Relaxed structures: amorphous Si66Ca34 oxide

A learned potential made each cell by melting and quenching, and DFT then relaxed it at 0 K.

A cell of the glass, with its volume free (Ca13O63Si25), relaxed in r2SCAN+rVV10:
101
Lattice="11.2543 0 0 0 11.2543 0 0 0 11.2543" pbc="T T T"
Ca 10.201 3.75 0.002
O 0.761 10.427 0.093
O 4.765 7.801 0.179
O 6.137 3.074 0.305
O 3.629 5.327 0.692
Ca 6.049 9.785 0.711
O 6.311 5.696 0.804
O 3.533 1.356 0.979
Ca 1.468 6.051 0.985
Si 4.806 6.398 0.962
O 8.44 4.339 1.116
Ca 8.463 6.81 1.053
O 0.798 3.932 1.24
Si 6.874 4.202 1.301
O 0.902 1.293 1.467
O 0.07 7.897 1.597
Ca 2.751 10.645 1.872
Ca 4.242 3.122 1.952
O 7.505 8.765 2.098
Si 0.913 2.706 2.237
O 4.734 6.699 2.591
O 4.88 10.365 2.617
O 6.3 3.849 2.752
O 2.328 7.677 2.81
Si 0.825 8.409 2.9
O 2.245 2.89 3.211
O 1.061 9.947 3.234
O 10.906 2.709 3.293
O 8.865 7.236 3.54
O 4.752 1.598 3.639
Si 3.484 6.804 3.572
Si 7.755 8.49 3.637
O 2.745 5.348 3.738
O 10.583 5.305 3.677
Si 5.068 0.039 3.912
O 0.074 7.818 4.258
Si 10.801 3.875 4.416
Si 10.133 6.707 4.371
O 6.535 7.784 4.422
Si 2.4 3.954 4.466
O 6.58 0.105 4.566
Ca 6.46 2.581 4.569
O 8.375 9.674 4.59
O 3.999 7.33 5.001
O 4.064 10.713 5.087
O 0.97 3.915 5.223
Ca 0.207 10.036 5.329
O 8.441 1.331 5.438
O 3.593 3.575 5.466
O 9.648 3.578 5.459
Si 5.506 7.497 5.599
Si 7.91 10.974 5.585
O 9.866 6.474 5.936
Si 8.969 2.505 6.459
O 5.895 6.185 6.481
O 9.401 10.645 6.523
Si 3.254 10.923 6.473
O 2.843 1.263 6.583
O 5.557 8.725 6.616
O 1.925 10.104 6.612
Si 3.596 2.664 6.849
O 7.559 3.309 6.803
O 1.127 6.375 6.946
O 5.209 2.393 7.037
O 10.829 8.604 7.03
O 6.977 10.915 7.021
Si 10.936 6.955 7.092
Si 5.796 9.966 7.589
O 9.826 2.101 7.73
Si 9.639 9.522 7.678
O 4.32 10.637 7.739
Si 6.368 3.161 7.89
O 8.321 8.598 7.866
O 2.79 3.395 7.995
Si 5.667 6.11 8.113
Ca 0.763 2.447 8.531
O 5.746 4.517 8.452
Ca 2.437 5.514 8.454
O 10.249 6.633 8.549
O 4.265 6.747 8.521
O 6.883 6.76 8.956
O 7.02 2.339 9.136
O 6.177 9.342 9.079
O 10.052 10.168 9.073
Si 7.467 8.242 9.21
Ca 8.866 0.746 9.415
O 0.374 4.485 9.444
Si 11.171 6.015 9.74
Ca 3.606 8.576 9.682
O 4.703 1.577 9.901
O 1.249 6.96 10.015
O 1.997 1.183 10.159
O 10.725 1.571 10.488
Si 6.201 1.826 10.506
O 8.213 8.388 10.608
Si 3.53 0.805 10.737
Ca 10.708 8.765 10.79
O 3.777 10.469 10.853
O 7.03 0.553 10.975
O 10.308 6.062 11.098
Si 0.698 0.743 11.158

A cell of the glass, with its volume free (Ca13O63Si25), relaxed in r2SCAN+rVV10:
101
Lattice="11.1325 0 0 0 11.1325 0 0 0 11.1325" pbc="T T T"
O 2.441 0.198 0.074
O 1.021 2.478 0.15
Ca 6.682 9.012 0.157
O 4.616 5.388 0.28
Si 8.363 1.029 0.367
O 3.683 2.463 0.445
Si 0.174 6.631 0.481
Si 2.238 1.578 0.784
O 7.774 4.786 0.796
O 10.617 5.217 0.957
O 7.403 2.215 1.069
Ca 5.484 0.972 1.156
O 9.2 0.293 1.584
O 5.03 7.582 1.568
Si 4.385 6.073 1.708
Si 7.802 3.597 1.819
O 5.1 10.141 1.837
O 0.496 7.426 1.879
O 2.716 8.86 2.023
O 2.831 6.252 2.148
Si 4.314 8.893 2.309
O 2.029 1.619 2.375
O 9.363 3.372 2.429
O 7.797 9.156 2.396
Si 10.488 4.569 2.454
Si 1.937 7.543 2.573
Si 8.475 10.551 2.795
O 0.803 3.987 2.891
O 4.985 5.261 2.949
O 7.199 0.546 3.129
O 6.87 3.526 3.155
Si 1.387 2.586 3.505
O 9.953 5.678 3.519
O 7.263 5.959 3.947
O 4.472 8.453 3.922
Si 6.135 4.734 3.969
O 4.868 1.247 4.182
O 1.954 7.661 4.213
O 9.336 10.554 4.155
Ca 6.921 8.279 4.303
O 0.279 1.916 4.41
O 2.739 2.903 4.429
Si 6.399 0.745 4.531
Ca 9.206 1.8 4.483
Si 8.779 5.864 4.633
Si 3.361 7.932 5.047
Si 3.682 1.756 5.179
O 6.369 10.386 5.221
O 5.59 4.363 5.404
O 8.701 4.425 5.435
O 8.839 7.242 5.437
O 2.687 0.498 5.499
O 7.154 1.739 5.511
O 3.885 6.741 5.938
Ca 3.356 4.609 6.068
O 3.181 9.131 6.127
Ca 10.13 9.169 6.087
Ca 0.82 1.815 6.579
O 4.042 2.422 6.574
Si 2.471 10.477 6.643
O 9.745 2.416 6.803
O 1.281 4.02 6.818
Si 6.876 10.119 6.8
Si 9.075 3.873 6.946
O 6.459 8.556 6.919
O 0.904 10.421 6.925
O 8.424 10.425 7.03
Ca 6.13 2.811 7.163
O 10.03 5.114 7.471
O 5.934 0.065 7.64
Si 0.442 4.842 7.884
Ca 7.887 7.008 7.869
O 7.889 3.934 8.035
O 9.928 8.019 8.01
O 3.294 10.877 8.016
Ca 4.539 7.906 8.06
O 1.103 6.253 8.226
Ca 9.474 0.578 8.602
O 0.525 1.33 8.833
Si 4.779 10.94 8.785
O 3.476 5.863 9.084
O 5.984 6.283 9.12
O 2.585 2.858 9.218
O 2.461 8.281 9.182
O 0.193 3.963 9.29
Si 2.111 6.758 9.382
O 5.022 3.761 9.483
Si 9.666 8.503 9.531
O 4.788 1.234 9.595
O 5.058 9.609 9.581
Ca 1.376 10.264 9.583
Si 1.016 2.591 9.668
Si 4.881 5.384 9.808
O 8.09 8.26 9.781
O 10.282 9.969 9.793
Si 3.983 2.589 9.957
Ca 8.981 4.148 10.167
O 9.197 1.877 10.413
O 10.375 7.411 10.605
O 1.569 6.307 10.847
O 7.214 0.047 10.969

A cell of the glass, with its volume free (Ca13O63Si25), relaxed in r2SCAN+rVV10:
101
Lattice="11.0552 0 0 0 11.0552 0 0 0 11.0552" pbc="T T T"
Si 4.311 1.575 0.118
O 8.853 7.833 0.087
Si 0.584 5.956 0.293
Ca 3.79 7.992 0.385
O 0.37 0.713 0.579
Ca 9.463 1.665 0.575
O 7.068 4.291 0.588
O 2.188 5.853 0.612
O 4.603 5.351 0.912
O 6.247 7.93 0.909
Si 0.971 10.367 1.086
O 0.089 9.192 1.597
O 4.331 9.736 1.562
O 3.97 1.401 1.698
O 10.565 3.306 1.729
O 10.804 5.907 1.697
Si 3.22 5.341 1.781
Ca 1.479 2.274 1.886
O 7.894 2.342 2.184
Si 7.343 3.904 2.226
O 2.014 10.857 2.309
Si 3.641 10.914 2.343
O 8.818 11.043 2.354
O 2.737 4.097 2.622
Si 10.229 4.63 2.595
O 3.493 6.715 2.641
O 8.583 4.833 2.673
Ca 9.504 8.908 2.979
O 6.043 3.966 3.1
Ca 5.927 9.024 3.056
Si 8.272 1.14 3.318
O 4.201 0.027 3.805
Ca 5.062 2.174 3.941
O 7.683 7.854 3.896
O 1.121 2.031 4.031
O 10.711 4.674 4.124
O 6.947 0.88 4.19
O 9.421 1.845 4.33
Si 3.616 6.928 4.251
O 4.434 8.23 4.573
O 2.074 6.811 4.81
Ca 1.747 4.127 4.905
O 0.169 8.716 4.883
Si 10.935 1.78 5.004
O 4.314 5.633 4.979
O 9.004 10.09 5.12
Ca 2.605 0.124 5.304
O 3.446 2.36 5.516
Si 7.574 7.503 5.458
O 0.232 0.253 5.561
O 6.988 5.872 5.586
Ca 8.95 3.949 5.7
Si 10.444 9.915 5.71
Si 1.298 7.886 5.782
Si 5.503 5.418 6.074
O 10.951 2.823 6.236
O 9.052 7.291 6.16
Ca 7.207 10.898 6.183
O 6.715 8.588 6.282
O 2.302 8.971 6.365
O 4.645 10.893 6.392
O 5.306 3.886 6.543
O 0.51 6.913 6.841
Si 3.852 3.114 6.886
Ca 4.479 8.631 6.891
O 7.903 2.328 7.238
O 2.616 4.029 7.325
Si 10.017 6.698 7.303
O 10.651 9.519 7.282
O 5.262 6.392 7.37
O 9.722 5.126 7.537
Si 4.609 0.418 7.859
O 4.287 1.985 8.025
O 9.508 0.529 8.165
Ca 0.514 3.771 8.268
O 6.117 11.05 8.373
Si 10.666 10.545 8.527
Si 8.659 1.886 8.555
O 1.034 0.261 8.761
O 9.732 7.324 8.793
O 3.552 10.582 8.752
Si 5.534 6.611 8.971
O 9.578 2.913 9.382
O 4.423 7.665 9.365
O 7.016 7.179 9.451
O 5.636 5.089 9.57
Ca 8.902 5.063 9.742
Si 2.32 11.034 9.721
O 10.32 9.689 9.849
Si 6.684 0.073 9.893
O 7.769 1.272 9.88
O 0.072 4.934 10.237
Si 10.141 8.117 10.165
O 7.312 9.724 10.288
O 2.875 1.356 10.428
O 0.439 7.452 10.704
O 5.432 0.49 10.809
Si 7.262 8.157 10.782
O 4.839 3.03 10.875
O 2.04 9.914 10.866
Si 5.549 4.45 11.046

A cell of the glass, with its volume free (Ca12O62Si25), relaxed in r2SCAN+rVV10:
99
Lattice="10.9856 0 0 0 10.9856 0 0 0 10.9856" pbc="T T T"
Ca 8.086 4.335 0.203
Ca 2.838 5.583 0.347
O 10.207 2.213 0.577
Si 0.038 7.57 0.809
O 1.308 3.823 0.884
O 0.872 0.059 0.989
Si 6.473 0.702 1.091
Si 4.173 2.659 1.132
O 5.729 2.168 1.223
Si 1.75 9.749 1.245
O 5.269 10.585 1.289
O 6.317 5 1.463
Ca 6.321 7.348 1.709
O 3.341 1.402 1.795
O 10.303 6.471 1.821
O 0.799 8.57 1.829
O 4.03 7.105 1.889
O 3.833 3.883 2.143
O 7.577 0.448 2.26
Ca 0.781 1.847 2.336
Si 4.042 10.978 2.288
O 2.897 9.894 2.376
O 1.89 5.895 2.585
O 8.21 3.772 2.769
O 7.817 8.755 2.756
Si 6.809 4.676 2.936
Si 0.326 5.798 2.904
O 10.818 4.279 3.13
Si 3.178 6.801 3.181
Si 7.989 10.236 3.295
O 7.13 6.078 3.669
O 4.674 0.168 3.761
Si 9.456 3.711 3.799
Si 4.136 4.045 3.763
O 9.553 10.357 3.757
O 5.756 3.843 3.892
O 3.912 5.647 4.143
O 1.108 0.374 4.239
O 9.933 2.216 4.205
O 2.445 7.847 4.185
O 0.069 6.643 4.286
O 5.325 8.429 4.284
Ca 8.762 7.389 4.402
Si 5.396 9.955 4.646
O 3.262 3.163 4.749
O 7.02 10.465 4.68
Si 10.859 10.48 4.734
O 9.125 4.624 5.094
Si 1.143 7.62 5.136
O 0.237 8.984 5.256
Ca 5.79 6.285 5.529
Ca 2.638 1.313 5.798
Si 10.32 1.957 5.834
O 10.201 0.319 6.032
O 4.551 10.34 6.052
O 0.723 2.597 6.226
O 7.708 7.531 6.385
O 8.904 2.473 6.501
Si 8.504 4.085 6.548
O 1.49 6.926 6.501
O 6.966 4.389 6.616
Ca 2.192 4.505 6.705
Ca 7.893 0.155 6.896
O 4.296 7.803 7.019
O 4.362 5.248 7.238
Si 4.687 9.352 7.34
O 6.29 9.362 7.63
O 9.464 4.71 7.659
Si 7.149 7.955 7.819
O 3.205 2.623 7.971
Ca 5.535 3.372 8.026
O 6.366 1.247 8.056
Si 4.518 6.566 8.145
O 6.138 6.825 8.445
O 1.058 5.154 8.47
O 3.743 9.78 8.534
Ca 1.458 7.5 8.718
O 8.833 0.889 8.81
Si 10.5 5.198 8.783
O 8.212 8.487 8.922
O 1.119 10.078 8.858
O 10.033 6.744 9.045
Si 7.412 1.498 9.289
O 3.566 6.65 9.4
Si 2.718 2.281 9.461
Si 2.552 10.265 9.529
O 7.22 3.063 9.647
O 1.1 2.463 9.664
O 3.034 0.769 9.923
Si 8.943 7.52 10.003
Ca 10.478 0.273 10.156
O 10.199 4.352 10.15
O 7.106 0.562 10.634
O 3.69 3.106 10.603
O 1.065 6.842 10.849
Si 0.228 3.249 10.857
O 7.974 6.626 10.875
O 2.585 9.337 10.873
O 9.908 8.457 10.966
